Relaxed structures from a DFT study of a vacancy of Sn in SnO2 (P42/mnm)

They can include metastable forms and reference structures, such as a clean host or a free molecule. Learned potentials proposed many of the starting structures, and made any amorphous part.

A periodic cell (O80Sn39), relaxed in HSE06:
119
Lattice="9.5091 -4.7546 -6.3757 -4.7546 -9.5091 6.3757 -9.5091 4.7546 -6.3757" pbc="T T T"
O 0.942 -1.008 -10.933
O -3.215 1.408 -9.632
O 1.517 -3.359 -9.493
O -1.488 -1.405 -9.547
Sn 0.147 -0.195 -9.417
O -3.837 -5.669 -7.983
O -0.923 -3.838 -7.959
Sn -2.388 -2.384 -7.966
O -3.832 -0.924 -7.964
O -5.635 0.92 -7.979
O 3.865 -3.848 -7.925
Sn 2.434 -2.428 -7.911
O 0.985 -0.987 -7.805
O -3.264 -8.198 -6.54
O -1.515 -6.25 -6.384
O 3.29 -6.214 -6.373
Sn -4.744 -4.757 -6.385
Sn -0.015 -4.763 -6.363
Sn 4.779 -4.783 -6.353
O -3.294 -3.302 -6.358
O -6.193 -1.464 -6.38
O -1.454 -1.461 -6.363
Sn -4.743 -0.001 -6.365
O -8.046 1.495 -6.384
O -3.29 1.459 -6.407
O 1.466 -3.324 -6.321
O 6.223 -3.293 -6.327
Sn -0.002 -0.001 -6.305
O -0.935 -8.622 -4.784
O 3.807 -8.58 -4.794
Sn -2.369 -7.19 -4.781
Sn 2.366 -7.134 -4.78
Sn 7.169 -7.127 -4.822
Sn -7.288 -6.973 -4.811
O -3.827 -5.736 -4.817
O 0.9 -5.686 -4.767
O 5.65 -5.706 -4.764
O -5.677 -3.851 -4.786
O -0.927 -3.85 -4.775
O 3.834 -3.822 -4.759
Sn -7.125 -2.363 -4.787
Sn -2.363 -2.368 -4.755
O -8.566 -0.906 -4.797
O -3.819 -0.912 -4.772
O -5.702 0.91 -4.79
Sn 2.357 -2.358 -4.74
O 0.911 -0.878 -4.694
Sn -7.149 2.399 -4.739
O -6.157 -6.294 -3.266
Sn 0.019 -9.539 -3.183
Sn 4.743 -9.488 -3.207
O -3.38 -8.053 -3.219
O 1.438 -8.053 -3.182
O 6.224 -8.048 -3.203
O -1.471 -6.231 -3.205
O 3.285 -6.213 -3.184
Sn -4.722 -4.754 -3.212
Sn -0.007 -4.751 -3.171
Sn 4.759 -4.78 -3.194
Sn -9.546 -4.691 -3.178
O -8.063 -3.275 -3.199
O -3.284 -3.294 -3.173
O -1.404 -1.474 -3.169
O -10.938 -1.432 -3.225
O -6.213 -1.447 -3.188
Sn -9.476 0.003 -3.181
Sn -4.759 0.018 -3.188
O -3.383 1.528 -3.227
O -1.398 -11.007 -3.129
O 1.43 -3.237 -3.121
Sn -11.873 -2.339 -1.678
Sn 2.385 -11.895 -1.615
O 0.93 -10.414 -1.552
O -5.63 -8.637 -1.608
O -0.961 -8.585 -1.628
O 3.833 -8.585 -1.588
Sn -7.096 -7.162 -1.625
Sn -2.404 -7.117 -1.612
Sn 2.372 -7.133 -1.592
O -8.566 -5.683 -1.641
O -3.867 -5.699 -1.62
O 0.932 -5.668 -1.59
O -5.716 -3.869 -1.639
O -0.935 -3.858 -1.598
O -10.413 -3.799 -1.589
Sn -7.126 -2.376 -1.598
Sn 2.454 -2.38 -1.553
O -8.613 -0.947 -1.568
O -3.852 -0.913 -1.607
Sn -2.351 -2.331 -1.542
O -13.338 -4.777 -0.337
O -1.441 -10.965 0.05
O 3.307 -10.982 0.038
Sn -0.059 -9.447 -0.019
O -3.308 -8.045 -0.018
O 1.443 -8.041 0.001
O -10.9 -6.238 0.032
O -6.213 -6.215 -0.038
O -1.455 -6.198 -0.031
Sn -9.487 -4.763 -0.017
Sn -4.779 -4.742 -0.02
Sn 0.005 -4.722 0
O -8.059 -3.297 -0.006
O -3.347 -3.34 -0.011
O -1.499 -1.491 0.019
O 0.857 -10.331 1.596
O -5.711 -8.555 1.576
O -0.952 -8.547 1.587
Sn -7.146 -7.106 1.579
Sn -2.393 -7.085 1.555
O -3.859 -5.665 1.577
O -8.575 -5.649 1.575
O -0.899 -3.849 1.618
O -3.305 -7.987 3.133
O -1.431 -10.96 3.208
Sn -4.84 -9.391 3.245
O -6.263 -6.13 3.154
O -5.768 -8.504 4.67
O -3.515 -10.078 4.8

A periodic cell (O80Sn39), relaxed in DD-r2SCAN (24.3% exact exchange):
119
Lattice="9.4416 -4.7208 -6.343 -4.7208 -9.4416 6.343 -9.4416 4.7208 -6.343" pbc="T T T"
O 0.946 -0.999 -10.868
O -3.191 1.392 -9.582
O -1.476 -1.393 -9.498
O 1.506 -3.34 -9.447
Sn 0.14 -0.187 -9.37
O -3.806 -5.635 -7.941
O -0.917 -3.813 -7.919
O 3.838 -3.824 -7.885
Sn -2.37 -2.371 -7.925
Sn 2.416 -2.414 -7.873
O -3.801 -0.922 -7.923
O -5.595 0.913 -7.939
O 0.979 -0.982 -7.769
O -3.238 -8.155 -6.503
O -1.501 -6.211 -6.351
Sn -4.709 -4.726 -6.352
O -3.267 1.444 -6.372
O -7.99 1.48 -6.352
O 3.271 -6.172 -6.341
Sn 4.748 -4.754 -6.322
Sn -0.015 -4.736 -6.331
O -3.271 -3.283 -6.326
O 1.454 -3.307 -6.292
O 6.179 -3.276 -6.294
O -6.146 -1.455 -6.348
O -1.439 -1.453 -6.331
Sn -4.707 -0.003 -6.333
Sn 0.001 -0.005 -6.272
O -0.929 -8.564 -4.758
O 3.781 -8.52 -4.77
Sn -2.354 -7.144 -4.757
Sn 2.351 -7.086 -4.756
Sn 7.124 -7.075 -4.798
Sn -7.228 -6.932 -4.786
O -3.796 -5.699 -4.793
O -5.637 -3.825 -4.76
O -0.922 -3.825 -4.752
Sn -7.072 -2.351 -4.762
O -8.503 -0.905 -4.773
O -5.661 0.903 -4.766
O 0.898 -5.65 -4.743
O 5.614 -5.671 -4.74
O 3.808 -3.798 -4.736
Sn -2.344 -2.355 -4.731
Sn 2.343 -2.348 -4.718
O -3.788 -0.91 -4.747
O 0.911 -0.88 -4.671
Sn -7.095 2.378 -4.718
Sn 0.022 -9.475 -3.167
Sn 4.713 -9.423 -3.19
O -3.36 -7.995 -3.201
O 1.429 -8.001 -3.166
O 6.181 -7.996 -3.186
O -6.108 -6.251 -3.249
O -1.457 -6.19 -3.19
O 3.265 -6.17 -3.168
Sn -9.477 -4.664 -3.164
Sn -4.686 -4.723 -3.194
Sn -0.007 -4.721 -3.156
Sn 4.729 -4.75 -3.177
O -8.007 -3.257 -3.183
O -3.26 -3.275 -3.156
O -1.387 -1.466 -3.156
O -10.858 -1.425 -3.207
O -6.166 -1.438 -3.172
Sn -9.408 -0.001 -3.166
Sn -4.724 0.014 -3.171
O -3.356 1.511 -3.208
O -1.382 -10.934 -3.113
O 1.419 -3.222 -3.107
Sn -11.79 -2.331 -1.668
Sn 2.37 -11.813 -1.605
O -5.593 -8.573 -1.595
O -0.954 -8.527 -1.62
O 3.807 -8.525 -1.58
Sn -7.044 -7.113 -1.614
Sn -2.383 -7.069 -1.603
Sn 2.357 -7.085 -1.584
O -3.834 -5.661 -1.61
O -8.5 -5.648 -1.633
O 0.928 -5.632 -1.582
O -10.341 -3.777 -1.581
O -5.675 -3.843 -1.63
O -0.93 -3.833 -1.591
Sn -7.074 -2.363 -1.59
O -8.549 -0.946 -1.561
O -3.818 -0.911 -1.6
O 0.929 -10.346 -1.543
Sn 2.434 -2.365 -1.547
Sn -2.326 -2.314 -1.535
O -13.244 -4.759 -0.33
O -1.428 -10.89 0.047
O 3.287 -10.905 0.039
Sn -0.055 -9.386 -0.019
O -3.284 -7.993 -0.018
O 1.433 -7.989 0.001
O -10.821 -6.195 0.029
O -6.164 -6.171 -0.035
O -1.439 -6.155 -0.03
Sn -9.418 -4.733 -0.017
Sn -4.742 -4.71 -0.019
Sn 0.005 -4.691 -0.001
O -8.002 -3.279 -0.006
O -3.319 -3.316 -0.011
O -1.478 -1.478 0.018
Sn -2.373 -7.038 1.547
O 0.856 -10.265 1.587
O -5.668 -8.497 1.57
O -0.944 -8.488 1.579
Sn -7.091 -7.059 1.573
O -8.51 -5.614 1.566
O -3.826 -5.628 1.568
O -0.894 -3.823 1.61
O -3.28 -7.939 3.116
O -6.214 -6.087 3.14
O -1.417 -10.886 3.189
Sn -4.798 -9.333 3.229
O -5.717 -8.441 4.644
O -3.488 -10.022 4.77

A periodic cell (O80Sn39), relaxed in r2SCAN:
119
Lattice="9.5192 -4.7596 -6.4013 -4.7596 -9.5192 6.4013 -9.5192 4.7596 -6.4013" pbc="T T T"
O 0.93 -1.008 -10.994
O -3.215 1.401 -9.67
O -1.491 -1.403 -9.589
O 1.518 -3.363 -9.536
Sn 0.143 -0.188 -9.463
O -3.836 -5.675 -8.014
O 3.87 -3.853 -7.959
O -0.921 -3.841 -7.993
Sn -2.387 -2.39 -8
O -3.831 -0.929 -7.996
O -5.637 0.913 -8.014
Sn 2.436 -2.431 -7.946
O 0.987 -0.989 -7.846
O -3.298 -8.168 -6.544
O -1.503 -6.252 -6.409
O 3.298 -6.223 -6.399
Sn -4.747 -4.763 -6.41
Sn -0.012 -4.77 -6.389
Sn 4.784 -4.79 -6.38
O -3.297 -3.307 -6.385
O 1.468 -3.33 -6.351
O 6.229 -3.301 -6.354
O -6.196 -1.468 -6.406
O -1.451 -1.465 -6.389
Sn -4.744 -0.005 -6.39
O -8.056 1.493 -6.411
O -3.294 1.458 -6.432
Sn 0.002 -0.006 -6.333
O -0.937 -8.638 -4.804
O 3.812 -8.592 -4.813
Sn -2.373 -7.201 -4.805
Sn 2.37 -7.144 -4.8
Sn 7.184 -7.134 -4.845
Sn -7.283 -6.991 -4.83
O -3.823 -5.736 -4.835
O 0.908 -5.694 -4.786
O 5.66 -5.718 -4.787
O -5.684 -3.857 -4.804
O -0.926 -3.854 -4.794
O 3.839 -3.831 -4.779
Sn -7.131 -2.37 -4.806
Sn -2.363 -2.375 -4.775
Sn 2.361 -2.365 -4.761
O -8.573 -0.912 -4.816
O -3.819 -0.916 -4.79
O -5.709 0.909 -4.811
Sn -7.158 2.4 -4.762
O 0.916 -0.883 -4.715
O -6.155 -6.303 -3.277
Sn 0.021 -9.551 -3.195
Sn 4.753 -9.499 -3.219
O -3.383 -8.062 -3.23
O 1.44 -8.065 -3.195
O 6.234 -8.059 -3.218
O -1.468 -6.243 -3.219
O 3.293 -6.224 -3.197
Sn -4.723 -4.76 -3.223
Sn -0.007 -4.761 -3.185
Sn 4.77 -4.792 -3.209
Sn -9.554 -4.702 -3.191
O -8.074 -3.281 -3.21
O -3.286 -3.298 -3.183
O -6.216 -1.451 -3.201
O -1.401 -1.479 -3.184
O -10.948 -1.441 -3.233
Sn -9.485 -0.002 -3.194
Sn -4.763 0.015 -3.202
O -3.383 1.525 -3.24
O -1.402 -11.019 -3.146
O 1.431 -3.247 -3.136
Sn -11.886 -2.347 -1.674
Sn 2.393 -11.913 -1.622
O 0.936 -10.432 -1.559
O -5.637 -8.645 -1.611
O -0.96 -8.599 -1.633
O 3.838 -8.597 -1.595
Sn -7.101 -7.172 -1.63
Sn -2.402 -7.128 -1.617
Sn 2.376 -7.144 -1.598
O -8.57 -5.693 -1.647
O -3.866 -5.708 -1.624
O 0.936 -5.678 -1.596
O -5.721 -3.877 -1.645
O -0.938 -3.866 -1.605
O -10.436 -3.818 -1.591
Sn -7.132 -2.382 -1.604
Sn 2.463 -2.394 -1.563
O -8.616 -0.95 -1.576
O -3.851 -0.916 -1.614
Sn -2.347 -2.333 -1.548
O -13.345 -4.834 -0.329
O -1.439 -10.981 0.048
O 3.315 -10.995 0.036
Sn -0.053 -9.465 -0.018
O -3.309 -8.059 -0.016
O 1.446 -8.055 0.001
O -10.905 -6.255 0.029
O -6.216 -6.222 -0.036
O -1.452 -6.209 -0.028
Sn -9.495 -4.773 -0.017
Sn -4.779 -4.75 -0.019
Sn 0.005 -4.732 -0.001
O -8.068 -3.304 -0.007
O -3.345 -3.342 -0.012
O -1.482 -1.487 0.017
O 0.867 -10.349 1.603
O -5.716 -8.566 1.581
O -0.952 -8.562 1.595
Sn -7.151 -7.115 1.585
Sn -2.393 -7.099 1.566
O -8.58 -5.658 1.582
O -3.859 -5.676 1.584
O -0.899 -3.856 1.624
O -1.426 -10.979 3.218
O -3.307 -8.007 3.154
O -6.262 -6.142 3.169
Sn -4.849 -9.403 3.255
O -5.767 -8.527 4.707
O -3.534 -10.123 4.813
